Relaxed surfaces of Pr3CsRu4Ir4Si8 (P4/mmm)

Miller indices refer to the conventional cell with roughly a = 4.2 Å, c = 21.8 Å. A slab's termination, or an adsorbate's site, needn't be the most stable one. Unless it was free, the lattice is the bulk crystal's, which may come from another functional.

A (001) slab (2 Cs, 8 Ir, 6 Pr, 8 Ru and 16 Si atoms), relaxed in r2SCAN:
40
Lattice="5.8845 0 0 0 5.8845 0 0 0 38.6261" pbc="T T F"
Cs 0 0 8.491
Si 2.942 0 10.646
Si 0 2.942 10.646
Ir 1.474 1.474 11.815
Ir 4.411 1.474 11.815
Ir 1.474 4.411 11.815
Ir 4.411 4.411 11.815
Si 0 0 12.989
Si 2.942 2.942 12.998
Pr 2.942 0 14.395
Pr 0 2.942 14.395
Si 0 0 15.664
Si 2.942 2.942 15.664
Ru 1.471 1.471 16.795
Ru 4.413 1.471 16.795
Ru 1.471 4.413 16.795
Ru 4.413 4.413 16.795
Si 2.942 0 17.918
Si 0 2.942 17.918
Pr 0 0 19.311
Pr 2.942 2.942 19.315
Si 2.942 0 20.708
Si 0 2.942 20.708
Ru 1.471 1.471 21.831
Ru 4.414 1.471 21.831
Ru 1.471 4.414 21.831
Ru 4.414 4.414 21.831
Si 0 0 22.962
Si 2.942 2.942 22.962
Pr 2.942 0 24.231
Pr 0 2.942 24.231
Si 0 0 25.628
Si 2.942 2.942 25.637
Ir 1.468 1.468 26.811
Ir 4.416 1.468 26.811
Ir 1.468 4.416 26.811
Ir 4.416 4.416 26.811
Si 2.942 0 27.98
Si 0 2.942 27.98
Cs 2.942 2.942 30.136

A (100) slab (3 Cs, 12 Ir, 9 Pr, 12 Ru and 24 Si atoms), relaxed in r2SCAN with the first 20 atoms held:
60
Lattice="4.161 0 0 0 22.2461 0 0 0 26.7825" pbc="T T F"
Si 2.08 1.4 12.351
Ru 0 2.52 12.351
Pr 2.08 4.924 12.351
Ir 0 7.504 12.351
Si 2.08 8.667 12.351
Si 2.08 13.58 12.351
Ir 0 14.742 12.351
Pr 2.08 17.322 12.351
Ru 0 19.726 12.351
Si 2.08 20.846 12.351
Pr 0 0 14.431
Ru 2.08 2.52 14.431
Si 0 3.651 14.431
Si 0 6.323 14.431
Ir 2.08 7.504 14.431
Cs 0 11.123 14.431
Ir 2.08 14.742 14.431
Si 0 15.923 14.431
Si 0 18.595 14.431
Ru 2.08 19.726 14.431
Si 2.08 8.026 7.911
Si 2.08 14.22 7.911
Pr 2.08 4.95 7.979
Pr 2.08 17.296 7.979
Si 2.08 1.456 8.145
Si 2.08 20.79 8.145
Ru 0 2.549 8.229
Ru 0 19.697 8.229
Ir 0 7.232 8.323
Ir 0 15.015 8.323
Cs 0 11.123 9.798
Pr 0 0 10.141
Ru 2.08 2.525 10.257
Si 0 3.668 10.293
Ir 2.08 7.377 10.308
Ir 2.08 14.869 10.308
Si 0 18.578 10.293
Ru 2.08 19.721 10.257
Si 0 6.218 10.377
Si 0 16.028 10.377
Si 2.08 1.337 16.485
Ru 0 2.457 16.513
Ir 0 7.475 16.488
Si 2.08 8.607 16.536
Si 2.08 13.639 16.536
Ir 0 14.771 16.488
Ru 0 19.789 16.513
Si 2.08 20.909 16.485
Pr 2.08 4.893 16.604
Pr 2.08 17.354 16.604
Ir 2.08 7.242 18.408
Ir 2.08 15.004 18.408
Pr 0 0 18.639
Ru 2.08 2.396 18.563
Si 0 3.545 18.635
Si 0 18.702 18.635
Ru 2.08 19.85 18.563
Si 0 6.223 18.653
Cs 0 11.123 18.702
Si 0 16.023 18.653

A (112) slab (4 Cs, 16 Ir, 12 Pr, 16 Ru and 32 Si atoms), relaxed in r2SCAN:
80
Lattice="5.8845 0 0 0 23.0112 0 0 0 28.1474" pbc="T T F"
Si 0 15.47 8.258
Pr 2.942 16.731 8.571
Si 0 17.828 8.954
Ru 1.447 1.207 9.12
Ru 4.438 1.207 9.12
Cs 2.942 10.025 9.287
Si 0 7.286 9.399
Ir 1.467 14.075 9.39
Ir 4.417 14.075 9.39
Si 2.942 20.339 9.639
Pr 0 21.679 9.725
Si 2.942 22.807 10.181
Si 0 12.505 10.358
Ir 1.575 6.033 10.469
Ir 4.31 6.033 10.469
Ru 1.468 18.773 10.484
Ru 4.417 18.773 10.484
Pr 2.942 3.176 10.734
Si 0 2.015 10.756
Si 2.942 14.705 11.064
Si 0 4.537 11.395
Pr 0 15.957 11.436
Si 2.942 17.294 11.658
Ru 1.477 0.545 11.896
Ru 4.408 0.545 11.896
Ir 1.469 13.142 12.128
Ir 4.416 13.142 12.128
Si 2.942 6.869 12.166
Si 0 19.472 12.225
Cs 0 9.267 12.604
Pr 2.942 20.773 12.725
Si 0 22.108 13.027
Ir 1.457 5.268 13.186
Ir 4.427 5.268 13.186
Si 2.942 11.674 13.275
Ru 1.467 17.988 13.376
Ru 4.417 17.988 13.376
Si 2.942 1.251 13.609
Pr 0 2.459 13.916
Si 0 13.933 13.853
Pr 2.942 15.285 14.231
Si 2.942 3.811 14.294
Si 0 16.494 14.538
Ru 1.475 22.768 14.772
Ru 4.41 22.768 14.772
Si 0 6.071 14.872
Ir 1.485 12.476 14.962
Ir 4.4 12.476 14.962
Si 2.942 18.647 15.121
Pr 0 19.983 15.422
Cs 2.942 8.478 15.544
Si 2.942 21.283 15.923
Ir 1.474 4.603 16.02
Ir 4.411 4.603 16.02
Si 0 10.876 15.981
Ru 1.466 17.199 16.251
Ru 4.419 17.199 16.251
Si 0 0.45 16.489
Pr 2.942 1.787 16.711
Si 2.942 13.207 16.753
Si 0 3.039 17.083
Pr 0 14.569 17.414
Si 2.942 15.73 17.391
Ir 1.368 11.711 17.679
Ir 4.517 11.711 17.679
Ru 1.475 21.982 17.663
Ru 4.41 21.982 17.663
Si 2.942 5.239 17.789
Si 0 17.948 17.967
Pr 2.942 19.077 18.422
Si 0 20.416 18.508
Si 2.942 10.459 18.749
Ir 1.475 3.67 18.758
Ir 4.41 3.67 18.758
Cs 0 7.719 18.86
Ru 1.495 16.538 19.027
Ru 4.389 16.538 19.027
Si 2.942 22.928 19.193
Pr 0 1.014 19.577
Si 2.942 2.274 19.889

A (113) slab (4 Cs, 16 Ir, 12 Pr, 16 Ru and 32 Si atoms), relaxed in r2SCAN with the first 33 atoms held:
80
Lattice="5.8845 0 0 2.9423 23.9333 0 0 0 27.4329" pbc="T T F"
Si 2.942 0.138 11.869
Ir 1.471 4.262 11.922
Ir 4.413 4.262 11.922
Cs 5.885 8.169 11.89
Ir 4.413 12.075 11.857
Ir 7.356 12.075 11.857
Si 2.942 16.199 11.91
Pr 5.885 1.321 12.338
Si 5.885 18.292 12.741
Si 2.942 10.452 12.796
Ru 4.413 22.478 12.819
Ru 7.356 22.478 12.819
Si 2.942 2.622 12.854
Pr 2.942 19.593 13.257
Si 5.885 4.8 13.718
Si 5.885 12.63 13.66
Ru 4.413 16.708 13.695
Ru 7.356 16.708 13.695
Si 5.885 20.894 13.773
Pr 2.942 13.931 14.176
Cs 2.942 7.084 14.624
Ir 1.471 10.99 14.592
Ir 4.413 10.99 14.592
Si 5.885 15.114 14.645
Si 2.942 22.986 14.604
Ir 1.471 3.177 14.657
Ir 4.413 3.177 14.657
Pr 2.942 0.236 15.073
Si 5.885 9.367 15.53
Si 2.942 17.207 15.476
Si 5.885 1.537 15.589
Ru 4.413 21.393 15.554
Ru 7.356 21.393 15.554
Si 5.885 6.613 8.345
Si 5.885 14.856 8.297
Cs 2.942 9.359 8.638
Pr 2.942 16.067 8.743
Si 5.885 1.269 9.223
Ir 1.572 5.265 9.295
Ir 4.312 5.265 9.295
Ir 4.419 13.333 9.251
Ir 7.35 13.333 9.251
Si 5.885 17.093 9.281
Pr 2.942 2.428 9.527
Si 5.885 11.658 10.026
Si 5.885 3.689 10.09
Ru 4.425 23.641 10.133
Ru 7.344 23.641 10.133
Si 2.942 19.502 10.217
Pr 5.885 20.719 10.452
Ru 4.409 17.853 10.903
Ru 7.36 17.853 10.903
Si 2.942 13.753 10.992
Si 2.942 22.002 10.99
Si 2.942 5.949 11.062
Pr 5.885 14.945 11.5
Pr 5.885 18.544 16.007
Si 2.942 11.581 16.427
Ru 4.419 15.628 16.426
Ru 7.35 15.628 16.426
Si 2.942 19.73 16.416
Si 2.942 3.57 16.502
Ir 1.5 1.882 17.296
Ir 4.384 1.882 17.296
Ir 1.388 10.023 17.264
Ir 4.497 10.023 17.264
Pr 5.885 12.869 17.282
Si 2.942 14.037 17.38
Si 5.885 21.78 17.408
Cs 5.885 5.89 17.902
Pr 2.942 23.028 17.901
Si 2.942 0.347 18.25
Si 2.942 8.646 18.194
Si 5.885 16.189 18.22
Ru 4.354 20.14 18.214
Ru 7.415 20.14 18.214
Pr 2.942 17.238 18.821
Ru 4.391 14.648 19.098
Ru 7.378 14.648 19.098
Si 5.885 18.616 19.111

A (102) slab (3 Cs, 12 Ir, 9 Pr, 12 Ru and 24 Si atoms), relaxed in r2SCAN:
60
Lattice="4.161 0 0 0 23.7517 0 0 0 29.433" pbc="T T F"
Ir 2.08 14.258 8.328
Si 0 15.289 8.482
Si 0 17.682 9.473
Si 2.08 23.25 9.46
Si 2.08 12.307 9.559
Ru 0 0.395 9.939
Ru 2.08 18.679 9.936
Ir 0 13.325 10.033
Cs 0 9.059 10.564
Pr 2.08 2.743 10.677
Pr 0 21.023 10.667
Pr 2.08 15.698 10.886
Ir 0 4.684 11.835
Si 2.08 5.643 11.809
Ru 0 17.914 11.848
Ru 2.08 23.295 11.79
Ir 2.08 12.504 11.915
Si 0 0.58 12.283
Si 2.08 18.949 12.258
Si 0 13.592 12.371
Si 0 2.931 13.336
Si 2.08 21.407 13.252
Si 2.08 10.598 13.377
Si 0 16.081 13.379
Ir 2.08 4.02 13.703
Ru 0 22.427 13.692
Ir 0 11.678 13.769
Ru 2.08 17.129 13.793
Pr 2.08 0.93 14.646
Cs 0 7.502 14.716
Pr 0 19.378 14.716
Pr 2.08 14.074 14.787
Ru 2.08 21.627 15.64
Ir 0 3.326 15.664
Ir 2.08 10.984 15.73
Ru 0 16.329 15.741
Si 2.08 4.407 16.056
Si 0 12.073 16.097
Si 0 22.675 16.054
Si 2.08 17.349 16.181
Si 0 1.412 17.062
Si 0 14.424 17.15
Si 2.08 19.807 17.175
Ir 2.08 2.5 17.518
Si 2.08 9.361 17.624
Ir 0 10.32 17.597
Ru 2.08 15.461 17.643
Ru 0 20.842 17.585
Pr 2.08 23.058 18.546
Pr 2.08 12.261 18.756
Pr 0 17.733 18.766
Cs 0 5.945 18.869
Ir 0 1.68 19.4
Ru 0 14.609 19.494
Ru 2.08 20.077 19.497
Si 2.08 2.697 19.874
Si 2.08 15.506 19.973
Si 0 21.074 19.96
Si 0 23.467 20.951
Ir 2.08 0.746 21.105

A (101) slab (3 Cs, 12 Ir, 9 Pr, 12 Ru and 24 Si atoms), relaxed in r2SCAN with the first 24 atoms held:
60
Lattice="4.161 0 0 0 22.6319 0 0 0 29.5782" pbc="T T F"
Si 0 2.059 12.5
Ir 0 13.343 12.494
Si 0 4.686 12.991
Pr 2.08 15.88 12.968
Ir 2.08 5.846 13.208
Ru 0 18.242 13.41
Si 2.08 19.344 13.616
Cs 0 9.403 13.873
Si 2.08 22.095 14.131
Ru 0 0.565 14.337
Ir 2.08 12.961 14.539
Pr 2.08 2.927 14.779
Si 0 14.121 14.756
Si 0 16.748 15.247
Ir 0 5.464 15.253
Si 2.08 6.606 15.467
Ru 2.08 17.86 15.455
Pr 0 20.337 15.918
Ru 2.08 0.182 16.382
Si 2.08 11.435 16.37
Si 0 1.294 16.59
Ir 0 12.578 16.584
Si 0 3.921 17.081
Pr 2.08 15.115 17.058
Si 2.08 13.66 8.015
Ir 0 14.369 8.572
Pr 2.08 16.673 8.654
Ru 0 18.977 9.351
Cs 0 10.453 9.521
Si 2.08 20.064 9.465
Si 2.08 0.312 9.993
Ru 0 1.359 10.274
Ir 2.08 13.868 10.491
Pr 2.08 3.911 10.568
Si 0 14.984 10.785
Si 2.08 7.04 11.004
Ir 0 6.129 11.223
Si 0 17.499 11.175
Ru 2.08 18.63 11.35
Pr 0 21.134 11.696
Si 2.08 12.24 12.237
Ru 2.08 0.957 12.267
Ir 2.08 5.056 17.289
Ru 0 17.528 17.506
Si 2.08 18.632 17.692
Si 2.08 21.257 18.173
Cs 0 8.712 18.317
Ru 0 22.349 18.408
Ir 2.08 12.47 18.468
Pr 2.08 2.095 18.938
Si 0 13.437 18.903
Ir 0 4.598 19.321
Si 0 16.048 19.365
Ru 2.08 17.188 19.522
Si 2.08 5.675 19.589
Pr 0 19.538 20.055
Ru 2.08 21.893 20.415
Si 0 0.369 20.699
Si 0 2.94 21.216
Ir 2.08 3.981 21.161

A (201) slab (5 Cs, 20 Ir, 15 Pr, 20 Ru and 40 Si atoms), relaxed in r2SCAN with the first 36 atoms held:
100
Lattice="4.161 0 0 0 44.6864 0 0 0 26.5086" pbc="T T F"
Si 0 25.397 11.408
Pr 2.08 4.321 11.527
Si 0 28.058 11.657
Ir 0 6.89 11.767
Ir 2.08 29.234 11.767
Si 2.08 8.048 11.875
Cs 0 32.837 12.104
Si 2.08 12.939 12.333
Ir 0 14.097 12.441
Ir 2.08 36.44 12.441
Si 0 37.615 12.551
Pr 2.08 16.666 12.681
Si 0 40.276 12.8
Ru 0 19.059 12.905
Ru 2.08 41.402 12.905
Si 2.08 20.175 13.01
Pr 0 43.911 13.14
Si 2.08 22.962 13.27
Ru 2.08 1.734 13.375
Ru 0 24.077 13.375
Si 0 2.86 13.48
Pr 2.08 26.471 13.598
Si 0 5.521 13.729
Ir 2.08 6.697 13.839
Ir 0 29.04 13.839
Si 2.08 30.197 13.947
Cs 0 10.3 14.176
Si 2.08 35.089 14.404
Ir 2.08 13.903 14.513
Ir 0 36.246 14.513
Si 0 15.079 14.623
Pr 2.08 38.815 14.753
Si 0 17.739 14.871
Ru 2.08 18.865 14.977
Ru 0 41.209 14.977
Si 2.08 42.324 15.081
Si 2.08 13.955 7.989
Pr 2.08 17.03 8.315
Si 0 38.217 8.333
Ir 0 14.761 8.457
Ir 2.08 37.192 8.484
Si 0 40.828 8.626
Ru 0 19.422 8.799
Si 2.08 20.515 8.813
Ru 2.08 41.953 8.805
Pr 0 44.334 8.946
Si 2.08 23.4 9.087
Ru 2.08 2.031 9.265
Si 0 3.178 9.318
Ru 0 24.477 9.257
Pr 2.08 26.99 9.309
Si 2.08 30.108 9.415
Si 0 5.823 9.542
Cs 0 10.84 9.683
Ir 0 29.307 9.765
Ir 2.08 6.825 9.882
Si 2.08 35.658 10.203
Ir 2.08 14.422 10.418
Ir 0 36.74 10.375
Pr 2.08 39.261 10.526
Si 0 15.565 10.6
Si 0 18.114 10.748
Ru 2.08 19.259 10.819
Ru 0 41.684 10.85
Pr 0 21.769 10.953
Si 2.08 42.792 10.978
Si 2.08 0.759 11.219
Ru 0 1.873 11.306
Ru 2.08 24.269 11.283
Si 2.08 0.355 15.314
Pr 0 21.367 15.327
Ru 0 1.466 15.438
Ru 2.08 23.882 15.458
Si 0 25.026 15.531
Si 0 27.575 15.68
Pr 2.08 3.89 15.769
Ir 0 6.467 15.889
Ir 2.08 28.716 15.861
Si 2.08 7.585 16.037
Ir 2.08 36.299 16.4
Ir 0 13.806 16.516
Cs 0 32.301 16.589
Si 0 37.3 16.742
Si 2.08 12.877 16.804
Pr 2.08 16.052 16.954
Ru 0 18.658 17.013
Si 0 39.92 16.979
Ru 2.08 41.07 17.031
Si 2.08 19.719 17.182
Pr 0 43.485 17.31
Ru 2.08 1.217 17.478
Si 2.08 22.629 17.463
Ru 0 23.717 17.481
Si 0 2.351 17.653
Ir 2.08 6.058 17.778
Ir 0 28.388 17.823
Si 0 5.029 17.936
Pr 2.08 26.109 17.954
Cs 0 9.774 18.324
Si 2.08 29.181 18.292

A (201) slab (5 Cs, 20 Ir, 15 Pr, 20 Ru and 40 Si atoms), relaxed in r2SCAN with the first 41 atoms held:
100
Lattice="4.161 0 0 0 44.6864 0 0 0 28.243" pbc="T T F"
Cs 0 32.837 12.104
Si 2.08 12.939 12.333
Ir 0 14.097 12.441
Ir 2.08 36.44 12.441
Si 0 37.615 12.551
Pr 2.08 16.666 12.681
Si 0 40.276 12.8
Ru 0 19.059 12.905
Ru 2.08 41.402 12.905
Si 2.08 20.175 13.01
Pr 0 43.911 13.14
Si 2.08 22.962 13.27
Ru 2.08 1.734 13.375
Ru 0 24.077 13.375
Si 0 2.86 13.48
Pr 2.08 26.471 13.598
Si 0 5.521 13.729
Ir 2.08 6.697 13.839
Ir 0 29.04 13.839
Si 2.08 30.197 13.947
Cs 0 10.3 14.176
Si 2.08 35.089 14.404
Ir 2.08 13.903 14.513
Ir 0 36.246 14.513
Si 0 15.079 14.623
Pr 2.08 38.815 14.753
Si 0 17.739 14.871
Ru 2.08 18.865 14.977
Ru 0 41.209 14.977
Si 2.08 42.324 15.081
Pr 0 21.375 15.211
Si 2.08 0.425 15.342
Ru 0 1.54 15.446
Ru 2.08 23.884 15.446
Si 0 25.01 15.551
Pr 2.08 3.934 15.67
Si 0 27.671 15.8
Ir 0 6.503 15.91
Ir 2.08 28.846 15.91
Si 2.08 7.66 16.018
Cs 0 32.449 16.247
Si 2.08 13.971 7.98
Pr 2.08 17.036 8.322
Ir 0 14.742 8.455
Ru 0 19.414 8.797
Si 2.08 20.508 8.815
Si 2.08 23.415 9.086
Ru 0 24.495 9.274
Pr 2.08 26.909 9.253
Si 2.08 29.98 9.478
Cs 0 10.931 9.761
Ir 0 29.163 9.816
Si 2.08 36.046 9.959
Ir 2.08 14.414 10.419
Pr 2.08 39.125 10.44
Ir 0 36.77 10.451
Si 0 15.562 10.595
Si 0 18.109 10.748
Ru 2.08 19.249 10.819
Pr 0 21.775 10.938
Ru 0 41.61 10.886
Si 2.08 42.72 10.935
Si 2.08 0.812 11.193
Ru 2.08 24.278 11.29
Ru 0 1.908 11.354
Pr 2.08 4.502 11.388
Si 0 25.413 11.433
Si 2.08 7.663 11.526
Ir 0 6.771 11.823
Si 0 27.944 11.756
Ir 2.08 29.103 11.798
Ir 2.08 36.314 16.405
Si 2.08 12.609 16.504
Ir 0 13.739 16.561
Si 0 37.319 16.726
Pr 2.08 16.302 16.924
Si 0 39.929 16.988
Ru 2.08 41.074 17.03
Ru 0 18.734 17.054
Si 2.08 19.849 17.131
Pr 0 43.518 17.283
Si 2.08 22.502 17.371
Ru 2.08 1.295 17.488
Ru 0 23.612 17.507
Si 0 2.43 17.657
Ir 2.08 6.096 17.763
Pr 2.08 26.031 17.818
Si 0 5.049 17.897
Ir 0 28.561 17.967
Si 2.08 29.659 18.139
Cs 0 9.891 18.444
Ir 2.08 13.792 18.495
Si 0 14.784 18.835
Si 0 17.454 19.067
Ru 2.08 18.599 19.101
Pr 0 20.979 19.412
Ru 2.08 23.341 19.546
Si 0 24.471 19.729
Ir 2.08 28.117 19.859
Si 0 27.085 20.002

A (111) slab (4 Cs, 16 Ir, 12 Pr, 16 Ru and 32 Si atoms), relaxed in r2SCAN with the first 31 atoms held:
80
Lattice="5.8845 0 0 2.9423 22.4398 0 0 0 27.7486" pbc="T T F"
Si 5.885 20.281 11.752
Pr 2.942 21.668 11.936
Si 2.942 0.616 12.12
Si 5.885 2.848 12.415
Ir 4.413 14.036 12.41
Ir 7.356 14.036 12.41
Pr 2.942 4.11 12.582
Si 5.885 5.497 12.765
Si 2.942 7.82 13.072
Ru 4.413 18.977 13.064
Ru 7.356 18.977 13.064
Cs 5.885 10.255 13.394
Ru 1.471 1.534 13.725
Ru 4.413 1.534 13.725
Si 2.942 12.691 13.717
Si 5.885 15.014 14.024
Pr 2.942 16.401 14.207
Ir 1.471 6.475 14.378
Ir 4.413 6.475 14.378
Si 5.885 17.663 14.374
Si 2.942 19.895 14.669
Pr 5.885 21.282 14.853
Si 5.885 0.23 15.036
Si 2.942 2.462 15.332
Ir 4.413 13.65 15.327
Ir 7.356 13.65 15.327
Pr 5.885 3.724 15.498
Si 2.942 5.112 15.682
Si 5.885 7.434 15.989
Ru 4.413 18.591 15.981
Ru 7.356 18.591 15.981
Si 5.885 15.841 8.256
Pr 2.942 17.146 8.43
Ir 1.499 7.022 8.72
Ir 4.386 7.022 8.72
Si 5.885 18.282 8.669
Si 2.942 20.854 9.007
Pr 5.885 22.067 9.074
Si 5.885 0.775 9.312
Pr 5.885 4.606 9.525
Si 2.942 3.301 9.638
Cs 2.942 10.695 9.619
Ir 4.421 14.615 9.573
Ir 7.348 14.615 9.573
Si 2.942 5.734 9.943
Si 5.885 8.117 10.085
Ru 4.414 19.38 10.069
Ru 7.355 19.38 10.069
Si 5.885 13.19 10.738
Ru 1.454 1.916 10.751
Ru 4.431 1.916 10.751
Si 2.942 15.449 11.155
Pr 5.885 16.745 11.364
Si 2.942 18.077 11.436
Ir 1.47 6.852 11.506
Ir 4.415 6.852 11.506
Cs 2.942 9.891 16.305
Ru 1.466 1.129 16.646
Ru 4.418 1.129 16.646
Si 5.885 12.219 16.568
Si 2.942 14.646 16.973
Ir 1.47 6.057 17.293
Ir 4.414 6.057 17.293
Si 2.942 17.279 17.305
Pr 5.885 16.123 17.451
Si 5.885 19.552 17.589
Si 5.885 22.242 17.947
Pr 2.942 20.862 17.977
Ir 4.521 13.31 18.121
Ir 7.249 13.31 18.121
Si 5.885 2.086 18.248
Si 5.885 4.688 18.535
Pr 2.942 3.161 18.558
Si 2.942 7.028 18.767
Ru 4.388 18.29 18.816
Ru 7.381 18.29 18.816
Si 2.942 12.224 19.352
Ru 1.457 0.752 19.456
Ru 4.428 0.752 19.456
Cs 5.885 9.553 19.556

A (110) slab (4 Cs, 16 Ir, 12 Pr, 16 Ru and 32 Si atoms), relaxed in r2SCAN with the first 32 atoms held:
80
Lattice="5.8845 0 0 0 22.2461 0 0 0 28.1491" pbc="T T F"
Pr 0 0 12.603
Si 2.942 1.4 12.603
Si 0 3.651 12.603
Pr 2.942 4.924 12.603
Si 0 6.323 12.603
Si 2.942 8.667 12.603
Cs 0 11.123 12.603
Si 2.942 13.58 12.603
Si 0 15.923 12.603
Pr 2.942 17.322 12.603
Si 0 18.595 12.603
Si 2.942 20.846 12.603
Ru 1.471 2.52 14.075
Ru 4.413 2.52 14.075
Ir 1.471 7.504 14.075
Ir 4.413 7.504 14.075
Ir 1.471 14.742 14.075
Ir 4.413 14.742 14.075
Ru 1.471 19.726 14.075
Ru 4.413 19.726 14.075
Pr 2.942 0 15.546
Si 0 1.4 15.546
Si 2.942 3.651 15.546
Pr 0 4.924 15.546
Si 2.942 6.323 15.546
Si 0 8.667 15.546
Cs 2.942 11.123 15.546
Si 0 13.58 15.546
Si 2.942 15.923 15.546
Pr 0 17.322 15.546
Si 2.942 18.595 15.546
Si 0 20.846 15.546
Ir 1.508 14.948 8.394
Ir 4.377 14.948 8.394
Cs 2.942 11.227 9.142
Pr 0 17.235 9.494
Si 0 13.691 9.597
Pr 0 4.913 9.724
Pr 2.942 22.242 9.712
Si 0 1.201 9.812
Si 2.942 3.843 9.815
Si 2.942 6.216 9.811
Si 0 8.678 9.812
Si 2.942 16.066 9.781
Si 2.942 18.516 9.788
Si 0 21.053 9.791
Ru 1.471 2.514 11.058
Ru 4.414 2.514 11.058
Ir 1.463 7.503 11.126
Ir 4.422 7.503 11.126
Ru 1.455 19.742 11.076
Ru 4.43 19.742 11.076
Ir 1.469 14.747 11.18
Ir 4.416 14.747 11.18
Ru 1.481 2.488 17.02
Ru 4.404 2.488 17.02
Ir 1.459 7.463 16.975
Ir 4.425 7.463 16.975
Ir 1.47 14.777 17.02
Ir 4.415 14.777 17.02
Ru 1.466 19.741 17.023
Ru 4.418 19.741 17.023
Si 0 6.179 18.415
Si 2.942 13.626 18.357
Si 0 15.973 18.427
Si 2.942 1.335 18.501
Si 0 3.604 18.485
Si 2.942 8.564 18.508
Si 0 18.583 18.488
Si 2.942 20.883 18.49
Pr 0 0.006 18.716
Pr 2.942 17.479 18.654
Pr 2.942 4.878 18.819
Cs 0 11.026 19.016
Ir 1.455 7.332 19.75
Ir 4.429 7.332 19.75
Ru 1.456 2.453 19.865
Ru 4.429 2.453 19.865
Ru 1.457 19.745 19.861
Ru 4.427 19.745 19.861
